Relaxed structures: amorphous Ta0.7P0.3O2.5 on GaN

The learned potential PET-MAD made the insulator by melting and quenching. DFT then relaxed each cell, the stacks only partly.

A periodic stack with two interfaces, and hydrogen caps where the channel is cut (Ga120H18N120O84P9Ta21), relaxed in r2SCAN:
372
Lattice="9.5674 5.5237 0 -9.5674 5.5237 0 0 0 46.461" pbc="T T T"
Ga -1.574 2.732 0.035
Ga -6.397 5.498 0.011
Ga -3.179 5.492 0.039
Ga 0.031 5.523 0.002
Ga -4.775 2.757 0.136
Ga 6.444 5.472 0.065
Ga -1.564 8.262 0.071
Ga 0.007 11.038 0.163
N 3.153 1.833 0.606
N 4.812 4.548 0.579
N -1.564 4.589 0.617
N 1.626 4.574 0.577
N -3.171 7.342 0.632
N 0.042 7.351 0.633
N 0 1.844 0.707
N -7.961 4.596 0.701
N -4.786 4.6 0.682
N 3.187 7.335 0.654
N 6.416 7.327 0.669
N -1.59 10.086 0.731
Ga -3.178 1.835 2.617
Ga 0.004 1.848 2.626
Ga 3.181 1.843 2.569
Ga -7.965 4.6 2.621
Ga -4.788 4.608 2.617
Ga -1.59 4.603 2.59
Ga 1.603 4.596 2.565
Ga 4.785 4.591 2.564
Ga -3.191 7.366 2.587
Ga 0.01 7.366 2.592
Ga 3.181 7.358 2.597
Ga -1.598 10.122 2.647
N 0 0 3.237
N -4.784 2.762 3.237
N -1.595 2.762 3.237
N 1.595 2.762 3.237
N 4.784 2.762 3.237
N -6.378 5.524 3.237
N -3.189 5.524 3.237
N 0 5.524 3.237
N 3.189 5.524 3.237
N 6.378 5.524 3.237
N -1.595 8.286 3.237
N 1.595 8.286 3.237
Ga 0 0 5.194
Ga -4.784 2.762 5.194
Ga -1.595 2.762 5.194
Ga 1.595 2.762 5.194
Ga 4.784 2.762 5.194
Ga -6.378 5.524 5.194
Ga -3.189 5.524 5.194
Ga 0 5.524 5.194
Ga 3.189 5.524 5.194
Ga 6.378 5.524 5.194
Ga -1.595 8.286 5.194
Ga 1.595 8.286 5.194
N -3.189 1.841 5.835
N 0 1.841 5.835
N 3.189 1.841 5.835
N -7.973 4.603 5.835
N -4.784 4.603 5.835
N -1.595 4.603 5.835
N 1.595 4.603 5.835
N 4.784 4.603 5.835
N 7.973 4.603 5.835
N -3.189 7.365 5.835
N 0 7.365 5.835
N 3.189 7.365 5.835
Ga -3.189 1.841 7.792
Ga 0 1.841 7.792
Ga 3.189 1.841 7.792
Ga -7.973 4.603 7.792
Ga -4.784 4.603 7.792
Ga -1.595 4.603 7.792
Ga 1.595 4.603 7.792
Ga 4.784 4.603 7.792
Ga 7.973 4.603 7.792
Ga -3.189 7.365 7.792
Ga 0 7.365 7.792
Ga 3.189 7.365 7.792
N 0 0 8.432
N -4.784 2.762 8.432
N -1.595 2.762 8.432
N 1.595 2.762 8.432
N 4.784 2.762 8.432
N -6.378 5.524 8.432
N -3.189 5.524 8.432
N 0 5.524 8.432
N 3.189 5.524 8.432
N 6.378 5.524 8.432
N -1.595 8.286 8.432
N 1.595 8.286 8.432
Ga 0 0 10.389
Ga -4.784 2.762 10.389
Ga -1.595 2.762 10.389
Ga 1.595 2.762 10.389
Ga 4.784 2.762 10.389
Ga -6.378 5.524 10.389
Ga -3.189 5.524 10.389
Ga 0 5.524 10.389
Ga 3.189 5.524 10.389
Ga 6.378 5.524 10.389
Ga -1.595 8.286 10.389
Ga 1.595 8.286 10.389
N -3.189 1.841 11.029
N 0 1.841 11.029
N 3.189 1.841 11.029
N -7.973 4.603 11.029
N -4.784 4.603 11.029
N -1.595 4.603 11.029
N 1.595 4.603 11.029
N 4.784 4.603 11.029
N 7.973 4.603 11.029
N -3.189 7.365 11.029
N 0 7.365 11.029
N 3.189 7.365 11.029
H -3.189 1.841 12.049
H 0 1.841 12.049
H 3.189 1.841 12.049
H -7.973 4.603 12.049
H -1.595 4.603 12.049
H 4.784 4.603 12.049
H -3.189 7.365 12.049
H 0 7.365 12.049
H 3.189 7.365 12.049
H -3.189 1.841 16.009
H 0 1.841 16.009
H 3.189 1.841 16.009
H -7.973 4.603 16.009
H -1.595 4.603 16.009
H 4.784 4.603 16.009
H -3.189 7.365 16.009
H 0 7.365 16.009
H 3.189 7.365 16.009
N -3.189 1.841 17.029
N 0 1.841 17.029
N 3.189 1.841 17.029
N -7.973 4.603 17.029
N -4.784 4.603 17.029
N -1.595 4.603 17.029
N 1.595 4.603 17.029
N 4.784 4.603 17.029
N 7.973 4.603 17.029
N -3.189 7.365 17.029
N 0 7.365 17.029
N 3.189 7.365 17.029
Ga 0 0 17.669
Ga -4.784 2.762 17.669
Ga -1.595 2.762 17.669
Ga 1.595 2.762 17.669
Ga 4.784 2.762 17.669
Ga -6.378 5.524 17.669
Ga -3.189 5.524 17.669
Ga 0 5.524 17.669
Ga 3.189 5.524 17.669
Ga 6.378 5.524 17.669
Ga -1.595 8.286 17.669
Ga 1.595 8.286 17.669
N 0 0 19.626
N -4.784 2.762 19.626
N -1.595 2.762 19.626
N 1.595 2.762 19.626
N 4.784 2.762 19.626
N -6.378 5.524 19.626
N -3.189 5.524 19.626
N 0 5.524 19.626
N 3.189 5.524 19.626
N 6.378 5.524 19.626
N -1.595 8.286 19.626
N 1.595 8.286 19.626
Ga -3.189 1.841 20.266
Ga 0 1.841 20.266
Ga 3.189 1.841 20.266
Ga -7.973 4.603 20.266
Ga -4.784 4.603 20.266
Ga -1.595 4.603 20.266
Ga 1.595 4.603 20.266
Ga 4.784 4.603 20.266
Ga 7.973 4.603 20.266
Ga -3.189 7.365 20.266
Ga 0 7.365 20.266
Ga 3.189 7.365 20.266
N -3.189 1.841 22.223
N 0 1.841 22.223
N 3.189 1.841 22.223
N -7.973 4.603 22.223
N -4.784 4.603 22.223
N -1.595 4.603 22.223
N 1.595 4.603 22.223
N 4.784 4.603 22.223
N 7.973 4.603 22.223
N -3.189 7.365 22.223
N 0 7.365 22.223
N 3.189 7.365 22.223
Ga 0 0 22.863
Ga -4.784 2.762 22.863
Ga -1.595 2.762 22.863
Ga 1.595 2.762 22.863
Ga 4.784 2.762 22.863
Ga -6.378 5.524 22.863
Ga -3.189 5.524 22.863
Ga 0 5.524 22.863
Ga 3.189 5.524 22.863
Ga 6.378 5.524 22.863
Ga -1.595 8.286 22.863
Ga 1.595 8.286 22.863
N 0 0 24.82
N -4.784 2.762 24.82
N -1.595 2.762 24.82
N 1.595 2.762 24.82
N 4.784 2.762 24.82
N -6.378 5.524 24.82
N -3.189 5.524 24.82
N 0 5.524 24.82
N 3.189 5.524 24.82
N 6.378 5.524 24.82
N -1.595 8.286 24.82
N 1.595 8.286 24.82
Ga 0.001 1.838 25.427
Ga 4.782 4.61 25.442
Ga 3.181 1.841 25.476
Ga -7.983 4.609 25.452
Ga -4.786 4.599 25.453
Ga -1.584 4.614 25.494
Ga 1.589 4.619 25.511
Ga 7.973 4.621 25.461
Ga -3.186 7.359 25.466
Ga 0.003 7.367 25.452
Ga 3.194 7.357 25.483
Ga 6.363 7.368 25.49
N -0.008 1.862 27.319
N -8.009 4.635 27.376
N -4.805 4.612 27.368
N 4.78 4.609 27.35
N 7.958 4.683 27.397
N 3.188 7.34 27.432
N -3.182 7.354 27.428
N -0.002 7.412 27.367
N 3.161 1.859 27.458
N -1.569 4.643 27.469
N 1.573 4.66 27.502
N 6.324 7.395 27.471
Ga -1.6 2.774 27.976
Ga 1.54 2.794 28.034
Ga 4.79 2.766 27.975
Ga -6.4 5.522 28.013
Ga -1.591 8.35 27.983
Ga 1.582 8.309 27.983
Ga -0.006 0.045 28.052
Ga -4.831 2.807 28.118
Ga -3.215 5.504 28.053
Ga 3.217 5.508 28.1
Ga 6.356 5.534 28.058
Ga -0.011 5.636 28.188
O -1.379 8.652 29.74
O -1.44 2.394 29.758
O 1.087 2.777 29.834
O 4.877 2.988 29.809
O -3.504 5.066 29.8
O -6.45 5.186 29.822
O 1.842 8.512 29.796
O 0.116 0.445 29.887
O 3.545 5.136 29.948
O 6.049 5.259 29.888
O -0.062 6.266 29.937
O 4.32 8.468 29.944
P -0.1 1.913 30.325
P 4.848 4.422 30.357
P 3.067 9.268 30.374
Ta -0.784 7.551 31.102
P -2.928 5.201 31.226
O -2.498 6.7 31.308
O -1.907 4.238 31.63
O -0.172 2.045 31.846
O -6.635 3.849 31.888
O 4.9 4.259 31.915
O 0.36 8.94 31.857
O -4.158 5.186 32.242
O -2.25 9.078 32.445
O -0.194 6.451 32.764
P 5.931 3.54 32.968
O 2.32 2.991 33.133
Ta 1.391 9.64 33.207
O -8.414 5.942 33.432
O -4.154 7.691 33.36
Ta 0.761 2.419 33.51
O -0.082 4.237 33.989
P -0.587 5.686 34.011
Ta -4.094 5.746 34.072
O 5.665 4.471 34.186
O -2.139 5.689 34.16
O 2.643 8.667 34.38
O 0.017 9.061 34.415
O -5.863 6.253 34.724
O -4.373 4.022 34.804
O -0.057 6.476 35.24
O 5.531 6.912 35.371
O 0.6 2.136 35.509
Ta 4.05 8.155 35.505
Ta 4.668 5.179 35.715
O 3.183 6.309 35.779
O 3.681 3.438 35.955
O -3.817 6.549 36.032
Ta -0.365 8.329 36.077
Ta -5.686 7.159 36.396
O -1.684 9.628 36.38
P 0.014 2.207 36.899
O 1.016 9.133 36.998
O -1.106 3.198 37.154
O 3.688 8.872 37.198
O -6.891 5.969 37.318
O -1.438 7.176 37.324
O -0.4 0.815 37.368
O 5.533 4.999 37.351
O 1.22 2.808 37.785
Ta 7.406 5.345 37.818
Ta -3.054 6.532 37.932
O -3.142 4.658 38.139
O -4.722 7.431 38.086
Ta -7.214 4.322 38.249
O 6.799 7.119 38.474
Ta -2.178 3.258 39.028
O 1.582 8.295 39.222
O -1.817 9.983 39.269
Ta 0.878 3.725 39.43
O -0.766 4.601 39.524
O 1.776 5.349 39.636
O -8.272 5.469 39.63
O -5.833 4.285 39.693
O -2.678 7.046 39.76
O -0.473 2.219 39.97
O 3.67 7.146 40.189
Ta 1.73 7.062 40.547
O -3.294 3.371 40.562
O 1.915 2.662 40.673
O -0.179 7.534 40.866
Ta 0.922 1.104 40.985
Ta -5.138 3.136 40.993
Ta -1.966 7.503 41.392
O 2.501 8.373 41.942
O -2.235 9.231 42.14
O -3.681 6.799 42.208
O 5.129 7.056 42.219
O 1.27 5.901 42.325
O -7.431 6.012 42.307
O -5.317 4.427 42.596
O -0.339 1.531 42.675
O -1.247 6.137 42.714
O 0.339 9.756 42.65
O -0.144 3.932 42.839
P 0.071 5.498 43.135
Ta -7.331 4.258 43.228
Ta -4.615 6.108 43.629
P -0.179 2.618 43.739
Ta -1.233 9.974 43.659
Ta 5.056 6.495 43.91
O 6.593 5.47 44.545
O 1.114 2.617 44.563
O -1.422 2.699 44.629
O -6.348 5.419 44.63
O 0.275 5.637 44.634
O 3.554 5.621 44.583
O -4.849 7.709 44.617
O -3.314 5.369 44.674
O -1.414 8.492 44.703
O 1.846 8.636 44.667
O 9.352 5.518 44.845
O 5.027 8.086 44.793
Ga 1.551 2.72 46.417
Ga 3.216 5.51 46.408
Ga -4.788 8.209 46.378
Ga 1.624 8.305 46.442

A periodic stack with two interfaces, and hydrogen caps where the channel is cut (Ga120H18N120O84P9Ta21), relaxed in r2SCAN:
372
Lattice="9.5674 5.5237 0 -9.5674 5.5237 0 0 0 46.0094" pbc="T T T"
Ga -1.532 2.784 0.004
Ga 6.397 5.51 0.027
Ga -3.191 5.581 0.041
Ga 1.603 8.289 0.046
Ga -0.02 0.02 0.069
Ga 1.6 2.713 0.057
Ga -4.772 2.774 0.063
Ga -6.341 5.512 0.053
Ga -1.59 8.306 0.107
N 1.585 4.612 0.512
N -3.157 1.848 0.585
N -7.979 4.617 0.61
N -1.595 4.623 0.631
N 4.762 4.637 0.587
N 0.014 7.357 0.627
N 0.01 1.826 0.72
N -4.75 4.602 0.67
N 7.983 4.627 0.731
N -6.364 7.349 0.708
N -3.21 7.436 0.676
N 3.196 7.375 0.703
Ga 1.59 4.611 2.538
Ga -3.18 1.843 2.574
Ga 0.001 1.838 2.629
Ga -7.975 4.607 2.591
Ga -4.776 4.604 2.61
Ga -1.591 4.608 2.576
Ga 4.776 4.605 2.566
Ga 7.974 4.608 2.638
Ga -6.374 7.364 2.616
Ga -3.199 7.379 2.606
Ga 0.004 7.356 2.584
Ga 3.19 7.362 2.617
N 0 0 3.237
N -4.784 2.762 3.237
N -1.595 2.762 3.237
N 1.595 2.762 3.237
N 4.784 2.762 3.237
N -6.378 5.524 3.237
N -3.189 5.524 3.237
N 0 5.524 3.237
N 3.189 5.524 3.237
N 6.378 5.524 3.237
N -1.595 8.286 3.237
N 1.595 8.286 3.237
Ga 0 0 5.194
Ga -4.784 2.762 5.194
Ga -1.595 2.762 5.194
Ga 1.595 2.762 5.194
Ga 4.784 2.762 5.194
Ga -6.378 5.524 5.194
Ga -3.189 5.524 5.194
Ga 0 5.524 5.194
Ga 3.189 5.524 5.194
Ga 6.378 5.524 5.194
Ga -1.595 8.286 5.194
Ga 1.595 8.286 5.194
N -3.189 1.841 5.834
N 0 1.841 5.834
N 3.189 1.841 5.834
N -7.973 4.603 5.834
N -4.784 4.603 5.834
N -1.595 4.603 5.834
N 1.595 4.603 5.834
N 4.784 4.603 5.834
N 7.973 4.603 5.834
N -3.189 7.365 5.834
N 0 7.365 5.834
N 3.189 7.365 5.834
Ga -3.189 1.841 7.792
Ga 0 1.841 7.792
Ga 3.189 1.841 7.792
Ga -7.973 4.603 7.792
Ga -4.784 4.603 7.792
Ga -1.595 4.603 7.792
Ga 1.595 4.603 7.792
Ga 4.784 4.603 7.792
Ga 7.973 4.603 7.792
Ga -3.189 7.365 7.792
Ga 0 7.365 7.792
Ga 3.189 7.365 7.792
N 0 0 8.432
N -4.784 2.762 8.432
N -1.595 2.762 8.432
N 1.595 2.762 8.432
N 4.784 2.762 8.432
N -6.378 5.524 8.432
N -3.189 5.524 8.432
N 0 5.524 8.432
N 3.189 5.524 8.432
N 6.378 5.524 8.432
N -1.595 8.286 8.432
N 1.595 8.286 8.432
Ga 0 0 10.389
Ga -4.784 2.762 10.389
Ga -1.595 2.762 10.389
Ga 1.595 2.762 10.389
Ga 4.784 2.762 10.389
Ga -6.378 5.524 10.389
Ga -3.189 5.524 10.389
Ga 0 5.524 10.389
Ga 3.189 5.524 10.389
Ga 6.378 5.524 10.389
Ga -1.595 8.286 10.389
Ga 1.595 8.286 10.389
N -3.189 1.841 11.029
N 0 1.841 11.029
N 3.189 1.841 11.029
N -7.973 4.603 11.029
N -4.784 4.603 11.029
N -1.595 4.603 11.029
N 1.595 4.603 11.029
N 4.784 4.603 11.029
N 7.973 4.603 11.029
N -3.189 7.365 11.029
N 0 7.365 11.029
N 3.189 7.365 11.029
H -3.189 1.841 12.049
H 0 1.841 12.049
H 3.189 1.841 12.049
H -7.973 4.603 12.049
H -1.595 4.603 12.049
H 4.784 4.603 12.049
H -3.189 7.365 12.049
H 0 7.365 12.049
H 3.189 7.365 12.049
H -3.189 1.841 16.009
H 0 1.841 16.009
H 3.189 1.841 16.009
H -7.973 4.603 16.009
H -1.595 4.603 16.009
H 4.784 4.603 16.009
H -3.189 7.365 16.009
H 0 7.365 16.009
H 3.189 7.365 16.009
N -3.189 1.841 17.029
N 0 1.841 17.029
N 3.189 1.841 17.029
N -7.973 4.603 17.029
N -4.784 4.603 17.029
N -1.595 4.603 17.029
N 1.595 4.603 17.029
N 4.784 4.603 17.029
N 7.973 4.603 17.029
N -3.189 7.365 17.029
N 0 7.365 17.029
N 3.189 7.365 17.029
Ga 0 0 17.669
Ga -4.784 2.762 17.669
Ga -1.595 2.762 17.669
Ga 1.595 2.762 17.669
Ga 4.784 2.762 17.669
Ga -6.378 5.524 17.669
Ga -3.189 5.524 17.669
Ga 0 5.524 17.669
Ga 3.189 5.524 17.669
Ga 6.378 5.524 17.669
Ga -1.595 8.286 17.669
Ga 1.595 8.286 17.669
N 0 0 19.626
N -4.784 2.762 19.626
N -1.595 2.762 19.626
N 1.595 2.762 19.626
N 4.784 2.762 19.626
N -6.378 5.524 19.626
N -3.189 5.524 19.626
N 0 5.524 19.626
N 3.189 5.524 19.626
N 6.378 5.524 19.626
N -1.595 8.286 19.626
N 1.595 8.286 19.626
Ga -3.189 1.841 20.266
Ga 0 1.841 20.266
Ga 3.189 1.841 20.266
Ga -7.973 4.603 20.266
Ga -4.784 4.603 20.266
Ga -1.595 4.603 20.266
Ga 1.595 4.603 20.266
Ga 4.784 4.603 20.266
Ga 7.973 4.603 20.266
Ga -3.189 7.365 20.266
Ga 0 7.365 20.266
Ga 3.189 7.365 20.266
N -3.189 1.841 22.223
N 0 1.841 22.223
N 3.189 1.841 22.223
N -7.973 4.603 22.223
N -4.784 4.603 22.223
N -1.595 4.603 22.223
N 1.595 4.603 22.223
N 4.784 4.603 22.223
N 7.973 4.603 22.223
N -3.189 7.365 22.223
N 0 7.365 22.223
N 3.189 7.365 22.223
Ga 0 0 22.863
Ga -4.784 2.762 22.863
Ga -1.595 2.762 22.863
Ga 1.595 2.762 22.863
Ga 4.784 2.762 22.863
Ga -6.378 5.524 22.863
Ga -3.189 5.524 22.863
Ga 0 5.524 22.863
Ga 3.189 5.524 22.863
Ga 6.378 5.524 22.863
Ga -1.595 8.286 22.863
Ga 1.595 8.286 22.863
N 0 0 24.82
N -4.784 2.762 24.82
N -1.595 2.762 24.82
N 1.595 2.762 24.82
N 4.784 2.762 24.82
N -6.378 5.524 24.82
N -3.189 5.524 24.82
N 0 5.524 24.82
N 3.189 5.524 24.82
N 6.378 5.524 24.82
N -1.595 8.286 24.82
N 1.595 8.286 24.82
Ga -1.589 4.593 25.439
Ga -6.383 7.359 25.448
Ga -3.18 7.364 25.444
Ga 0.001 7.367 25.443
Ga 1.587 10.124 25.439
Ga -0.002 1.84 25.461
Ga -4.792 4.611 25.455
Ga 1.607 4.605 25.464
Ga 4.788 4.614 25.488
Ga 7.963 4.602 25.479
Ga 3.191 7.359 25.517
Ga 6.372 7.363 25.483
N -0.009 1.826 27.407
N -1.582 4.564 27.367
N 1.629 4.6 27.404
N 4.801 4.604 27.443
N 7.937 4.588 27.425
N -4.814 4.651 27.402
N -6.39 7.346 27.38
N -3.158 7.343 27.389
N 0.012 7.346 27.359
N 6.337 7.377 27.43
N 1.552 10.105 27.352
N 3.2 7.356 27.565
Ga -4.758 8.251 27.938
Ga 1.576 2.75 28.005
Ga -6.455 5.518 28.031
Ga -3.159 5.51 27.964
Ga 0.006 5.491 27.956
Ga 9.53 5.509 28.024
Ga 1.554 8.297 28.035
Ga -1.6 2.739 28.055
Ga -4.774 2.839 28.072
Ga 6.382 5.532 28.146
Ga -1.577 8.269 28.052
Ga 3.206 5.467 28.185
O 1.728 2.81 29.832
O -2.918 5.214 29.784
O -6.922 5.315 29.807
O 0.079 5.554 29.779
O -1.359 7.958 29.829
O -4.793 8.107 29.771
O -1.699 2.514 29.85
O -4.657 3.385 29.924
O 1.259 8.428 29.905
O -0.061 10.882 29.85
O 3.371 5.059 30.025
O 6.516 5.725 29.964
Ta 3.312 3.109 30.732
P -3.754 4.359 30.716
Ta -0.021 7.074 30.799
Ta 1.276 10.199 30.916
Ta -2.677 1.613 31.166
O -4.486 5.499 31.544
O 1.764 6.627 31.609
O -3.036 3.56 31.774
O 5.032 6.861 31.843
O -6.37 7.007 31.852
Ta 3.428 5.932 32.033
O 3.631 4.073 32.329
O -6.63 4.482 32.293
O -8.753 5.899 32.311
O 0.164 8.791 32.289
P -5.787 5.716 32.376
O -1.075 6.766 32.436
O -1.518 1.332 32.591
P -0.609 7.939 33.368
Ta -0.006 1.128 33.819
O -5.312 6.056 33.815
O 1.235 2.821 33.92
O 3.061 6.054 33.869
O -1.749 8.652 34.041
O 0.31 7.34 34.419
O 8.634 5.437 34.838
O -7.67 6.005 34.856
O -0.777 2.594 35.094
O 2.582 8.192 35.074
P 0.526 3.389 35.179
O 5.625 4.783 35.211
O 0.445 4.908 35.17
P -6.201 6.016 35.183
Ta 1.861 6.425 35.266
O -5.677 4.699 35.747
Ta -2.156 9.746 35.813
O -5.654 7.124 36.043
O 2.882 4.877 36.154
O -2.878 8.053 36.402
O 1.256 2.929 36.502
O 4.511 7.115 36.622
Ta 3.283 8.707 36.768
Ta 4.882 5.35 36.876
O -0.609 9.542 36.99
O 1.862 7.059 37.141
O -2.453 3.114 37.318
O -3.366 5.502 37.271
O 6.669 5.184 37.399
Ta -4.062 7.241 37.62
O 4.401 3.427 37.684
O 1.985 9.578 37.73
Ta 2.482 3.75 37.761
P -3.349 4.078 37.943
O -4.849 3.703 38.026
O 0.974 4.825 38.476
O 3.405 5.411 38.524
O -5.656 6.445 38.745
Ta 0.212 9.676 38.659
Ta 1.858 6.556 39.118
O -3.154 7.685 39.166
O 0.506 7.922 39.31
O -3.023 4.417 39.448
O 2.107 2.743 39.546
O -8.45 5.61 39.562
O -1.403 9.871 39.611
O -0.785 2.995 39.725
O 3.238 7.759 39.745
Ta -6.799 6.355 40.161
Ta 0.615 4.009 40.395
Ta -2.622 8.845 40.688
O 1.502 5.734 40.757
Ta -2.338 3.391 40.928
O -6.074 4.437 40.869
P 3.883 8.506 40.91
O -4.218 2.612 40.955
O 5.459 4.148 40.955
O -0.97 4.887 41.262
O -5.621 7.053 41.539
O -1.499 1.84 41.847
O -2.255 7.33 41.895
O 0.923 3.264 42.089
O -7.986 6.363 42.146
O 3.202 7.767 42.163
O -1.571 9.95 42.188
O -2.916 4.276 42.499
Ta -1.856 5.835 42.932
Ta 0.008 1.818 42.957
Ta -6.363 7.005 43.287
P 3.232 7.565 43.719
P -1.615 10.051 43.672
O 9.161 5.5 44.136
O -0.345 5.736 44.061
O 3.176 6.074 44.094
O 4.269 2.726 44.209
O 6.669 5.178 44.22
O -6.07 5.469 44.231
O 4.536 8.188 44.228
O 1.973 8.282 44.224
O 1.603 2.088 44.329
O -0.968 2.741 44.286
O -3.085 6.059 44.313
O -1.352 8.68 44.317
Ga -0.042 5.538 45.862
Ga 3.186 5.574 45.942
Ga 4.75 2.775 45.977
